Relaxed structures: I4/mmm Ba2PbO4(110) on P42/mnm TiO2(110)

1 cell of Ba2PbO4(110) on 2 of TiO2(110), with [1-10] along [001]; the film is strained by −2.0% and −3.0% in the plane and +2.2% along its normal. The learned potential PET-MAD placed the film on the substrate, for up to three pairs of terminations. DFT then relaxed up to 6 Å on each side of the interface, with the rest of the substrate held and the rest of the film rigid, and the same atoms of each slab alone.

The interface (12 Ba, 72 O, 6 Pb and 24 Ti atoms), relaxed in r2SCAN+rVV10:
114
Lattice="-5.9148 0 0 -2.9574 -6.4877 0 0 0 51.2" pbc="T T F"
O -5.905 -0.003 6.665
O -2.947 -0.003 6.665
Ti -7.375 -6.484 7.727
Ti -4.418 -6.484 7.727
O -7.389 -4.462 7.793
O -4.431 -4.462 7.793
O -4.43 -2.027 7.799
O -1.473 -2.027 7.799
Ti -5.911 -3.243 8.12
Ti -2.954 -3.243 8.12
O -5.915 -6.485 9.204
O -2.957 -6.485 9.204
O -5.915 -3.245 9.918
O -2.957 -3.245 9.918
Ti -5.903 -0.001 11.055
Ti -2.946 -0.001 11.055
O -7.394 -5.19 11.165
O -4.436 -5.19 11.165
O -4.437 -1.301 11.164
O -1.48 -1.301 11.164
Ti -4.437 -3.245 11.276
Ti -1.479 -3.245 11.276
O -5.915 -3.244 12.452
O -2.957 -3.244 12.452
O -2.957 0 13.156
O 0 0 13.156
O -7.394 -4.514 14.426
O -4.436 -4.514 14.426
Ti -5.915 -3.244 14.426
Ti -2.957 -3.244 14.426
O -4.436 -1.974 14.426
O -1.479 -1.974 14.426
Ti -4.436 0 14.426
Ti -1.479 0 14.426
O -2.957 0 15.696
O 0 0 15.696
O -5.915 -3.244 16.4
O -2.957 -3.244 16.4
O -7.394 -5.218 17.669
O -4.436 -5.218 17.669
Ti -4.436 -3.244 17.669
Ti -1.479 -3.244 17.669
O -4.436 -1.27 17.669
O -1.479 -1.27 17.669
Ti -2.957 0 17.669
Ti 0 0 17.669
O -5.915 -3.244 18.939
O -2.957 -3.244 18.939
O -2.957 0 19.644
O 0 0 19.644
Ti -7.376 -6.485 20.802
O -7.39 -4.52 20.914
O -4.441 -4.519 20.927
O -4.432 -1.968 20.915
O -1.483 -1.969 20.928
Ti -5.92 -3.262 20.951
Ti -2.964 -3.224 20.951
Ti -1.353 0 20.975
O -5.924 -6.487 22.164
O -2.957 -6.487 22.2
O -2.966 -3.253 22.894
O -5.924 -3.238 22.894
Ti -2.984 -0.001 23.927
Ti -4.473 -3.305 24.238
Ti -1.516 -3.183 24.237
O -4.499 -5.258 24.317
O -1.542 -1.231 24.315
O -7.352 -5.243 24.354
O -4.394 -1.246 24.351
Ti -5.905 0 24.486
O -2.986 -3.269 25.428
O -5.943 -3.219 25.428
O -5.858 -0.003 26.286
Ba -7.455 -4.455 27.502
Ba -4.498 -2.038 27.506
Pb -1.494 -0.003 27.875
O -4.508 -4.444 27.992
O -1.55 -2.05 27.995
O -3.401 -0.002 28.836
O -0.243 -0.001 29.537
Pb -4.417 -0.003 30.771
Ba -4.436 -4.57 30.921
O -7.289 -4.39 30.862
O -4.332 -2.104 30.857
Ba -1.478 -1.924 30.919
O -5.873 -0.004 32.372
O -2.916 -0.004 32.373
Ba -7.352 -4.619 33.931
O -4.395 -4.361 33.931
O -1.436 -2.136 33.93
Ba -4.394 -1.878 33.931
Pb -1.437 -0.004 33.931
O -5.874 -0.004 35.49
O -2.916 -0.004 35.488
Ba -4.394 -4.619 37.047
O -7.352 -4.361 37.047
O -4.394 -2.136 37.047
Ba -1.437 -1.878 37.047
Pb -4.394 -0.004 37.047
O -5.873 -0.004 38.605
O -2.916 -0.004 38.606
Ba -7.384 -4.635 40.148
O -4.383 -4.356 40.212
O -1.427 -2.14 40.217
Ba -4.424 -1.86 40.15
Pb -1.438 -0.005 40.198
O -3.062 -0.002 41.591
O -0.013 -0.006 41.838
Ba -4.366 -4.553 43.178
Ba -1.405 -1.938 43.188
O -7.563 -4.437 43.346
O -4.598 -2.055 43.355
Pb -4.236 -0.002 43.399
O -5.379 -6.485 44.458

The strained slab of I4/mmm Ba2PbO4(110) alone (12 Ba, 24 O and 6 Pb atoms), relaxed in r2SCAN+rVV10:
42
Lattice="-5.9148 0 0 -2.9574 -6.4877 0 0 0 32" pbc="T T F"
O -5.367 -0.001 7.047
Pb -1.24 -0.004 8.124
O -4.565 -4.437 8.191
O -1.607 -2.059 8.179
Ba -7.282 -4.559 8.315
Ba -4.324 -1.937 8.306
O -2.929 -0.009 9.674
O -0.055 -0.009 9.908
Ba -4.393 -4.644 11.342
O -7.301 -4.359 11.292
O -4.344 -2.144 11.294
Ba -1.435 -1.858 11.343
Pb -4.357 -0.008 11.3
O -5.835 -0.007 12.883
O -2.878 -0.007 12.884
Ba -7.314 -4.622 14.441
O -4.357 -4.364 14.441
O -1.398 -2.14 14.441
Ba -4.356 -1.881 14.441
Pb -1.399 -0.008 14.441
O -5.836 -0.007 16
O -2.878 -0.007 15.999
Ba -4.356 -4.622 17.558
O -7.314 -4.364 17.558
O -4.356 -2.14 17.558
Ba -1.399 -1.881 17.558
Pb -4.356 -0.008 17.558
O -5.835 -0.007 19.116
O -2.878 -0.007 19.117
Ba -7.346 -4.638 20.659
O -4.345 -4.359 20.723
O -1.389 -2.143 20.727
Ba -4.386 -1.863 20.661
Pb -1.4 -0.008 20.708
O -3.024 -0.005 22.102
O -5.89 -0.009 22.349
Ba -4.328 -4.556 23.689
Ba -1.368 -1.941 23.698
O -7.525 -4.44 23.856
O -4.56 -2.058 23.865
Pb -4.198 -0.005 23.91
O -2.383 -0.001 24.968
